Relaxed surfaces of RhCdSr2 (Fm-3m)

Miller indices refer to the conventional cell with roughly a = 7.6 Å. A slab's termination, or an adsorbate's site, needn't be the most stable one. Unless it was free, the lattice is the bulk crystal's, which may come from another functional.

A (110) slab (12 Cd, 12 Rh and 24 Sr atoms), relaxed in r2SCAN with the first 16 atoms held:
48
Lattice="7.5869 0 0 0 10.7294 0 0 0 28.8118" pbc="T T F"
Rh 0 0 13.065
Cd 3.793 0 13.065
Sr 1.897 2.682 13.065
Sr 5.69 2.682 13.065
Rh 0 5.365 13.065
Cd 3.793 5.365 13.065
Sr 1.897 8.047 13.065
Sr 5.69 8.047 13.065
Sr 1.897 0 15.747
Sr 5.69 0 15.747
Cd 0 2.682 15.747
Rh 3.793 2.682 15.747
Sr 1.897 5.365 15.747
Sr 5.69 5.365 15.747
Cd 0 8.047 15.747
Rh 3.793 8.047 15.747
Sr 2.104 4.138 6.895
Sr 5.493 9.504 6.896
Sr 5.829 2.897 7.394
Sr 1.766 8.263 7.395
Cd 2.796 0.945 7.666
Cd 4.802 6.31 7.664
Rh 0.131 0.251 8.105
Rh 7.464 5.606 8.109
Cd 0.695 2.718 9.528
Rh 3.49 2.842 9.531
Cd 6.898 8.076 9.53
Rh 4.104 8.208 9.526
Sr 5.51 0.342 10.218
Sr 2.084 5.708 10.217
Sr 5.893 5.106 10.482
Sr 1.696 10.474 10.481
Sr 5.489 2.436 18.327
Sr 2.106 7.786 18.324
Sr 1.725 3.019 18.593
Sr 5.891 8.393 18.594
Cd 3.115 0.018 19.282
Rh 0.324 0.166 19.288
Cd 4.497 5.415 19.286
Rh 7.293 5.522 19.253
Rh 3.94 2.955 20.716
Rh 3.688 8.27 20.692
Cd 6.612 3.633 21.133
Cd 1.031 8.999 21.149
Sr 5.581 0.223 21.41
Sr 2.044 5.58 21.413
Sr 1.722 1.466 21.919
Sr 5.912 6.819 21.916

A (311) slab (14 Cd, 14 Rh and 28 Sr atoms), relaxed in r2SCAN with the first 26 atoms held:
56
Lattice="9.292 0 0 3.0973 10.2727 0 0 0 31.4127" pbc="T T F"
Sr 4.646 4.202 12.275
Sr 6.195 9.339 12.275
Rh 0 0 12.847
Rh 1.549 5.136 12.847
Sr 6.195 0.934 13.419
Sr 7.743 6.07 13.419
Cd 3.097 1.868 13.991
Cd 4.646 7.004 13.991
Sr 9.292 2.802 14.563
Sr 10.841 7.938 14.563
Rh 6.195 3.736 15.134
Rh 7.743 8.872 15.134
Sr 3.097 4.669 15.706
Sr 4.646 9.806 15.706
Cd 7.743 0.467 16.278
Cd 9.292 5.603 16.278
Sr 4.646 1.401 16.85
Sr 6.195 6.537 16.85
Rh 1.549 2.335 17.422
Rh 3.097 7.471 17.422
Sr 7.743 3.269 17.994
Sr 9.292 8.405 17.994
Cd 4.646 4.202 18.566
Cd 6.195 9.339 18.566
Sr 0 0 19.138
Sr 1.549 5.136 19.138
Cd 1.94 2.099 7.775
Sr 4.272 7.52 8.089
Sr 7.638 9.9 8.543
Cd 1.948 5.072 8.603
Sr 5.565 3.609 8.704
Rh 10.637 7.851 8.896
Rh 9.096 3.268 8.965
Sr 8.425 0.427 9.366
Sr 8.433 6.059 9.771
Rh 5.343 1.38 10.672
Rh 5.725 6.633 10.685
Sr 1.667 2.607 11.069
Cd 9.444 8.976 11.141
Cd 7.65 2.998 11.266
Sr 2.851 7.25 11.281
Rh 6.327 0.992 19.152
Sr 3.318 1.815 20.065
Rh 8.321 6.314 20.235
Sr 4.447 7.068 20.313
Cd 10.403 7.988 21.003
Sr 6.651 3.985 21.469
Rh 3.661 4.361 21.504
Rh 5.049 10.101 21.58
Cd 6.768 0.579 21.76
Cd 9.588 1.929 21.977
Sr 7.375 8.408 22.129
Sr 10.324 5.222 22.735
Sr 3.506 2.024 23.505
Cd 4.424 5.887 23.521
Sr 3.165 9.195 23.506

A (331) slab (14 Cd, 14 Rh and 28 Sr atoms), relaxed in r2SCAN with the first 20 atoms held:
56
Lattice="10.7294 0 0 2.6824 11.6921 0 0 0 27.1487" pbc="T T F"
Sr 2.682 10.461 11.616
Sr 8.047 10.461 11.616
Rh 5.365 8.615 12.051
Rh 10.729 8.615 12.051
Sr 2.682 6.769 12.487
Sr 8.047 6.769 12.487
Cd 5.365 4.923 12.922
Cd 10.729 4.923 12.922
Sr 2.682 3.077 13.357
Sr 8.047 3.077 13.357
Rh 5.365 1.231 13.792
Rh 10.729 1.231 13.792
Sr 5.365 11.077 14.227
Sr 10.729 11.077 14.227
Cd 2.682 9.231 14.662
Cd 8.047 9.231 14.662
Sr 5.365 7.385 15.097
Sr 10.729 7.385 15.097
Rh 2.682 5.538 15.532
Rh 8.047 5.538 15.532
Cd 11.226 2.186 7.34
Sr 3.721 0.692 7.562
Sr 7.732 2.44 7.981
Cd 2.832 3.805 8.512
Sr 11.494 10.155 8.498
Cd 8.213 9.107 8.555
Rh 0.849 0.077 8.936
Rh 8.918 11.674 8.992
Sr 4.869 9.275 9.069
Cd 2.539 6.804 9.194
Sr 5.827 5.878 9.611
Sr 10.072 6.025 9.561
Rh 7.836 4.054 10.558
Sr 10.749 2.412 10.667
Sr 5.182 2.411 10.777
Rh 1.818 4.722 10.795
Cd 2.635 0.365 10.904
Cd 7.959 0.723 10.93
Sr 5.334 3.814 15.874
Sr 10.862 3.8 15.999
Sr 5.576 0.057 16.552
Cd 8.11 2.183 16.585
Sr 0.057 0.1 16.838
Cd 2.906 1.845 16.77
Rh 5.82 9.722 17.032
Rh 10.907 9.934 16.967
Sr 2.179 8.029 17.891
Sr 8.555 8.213 17.89
Rh 5.138 2.182 18.416
Rh 9.874 2.655 18.527
Cd 5.381 7.555 18.552
Sr 3.185 4.299 18.914
Sr 7.413 4.377 18.868
Cd 10.636 5.247 18.891
Sr 7.906 0.414 19.413
Sr 5.985 11.433 19.406
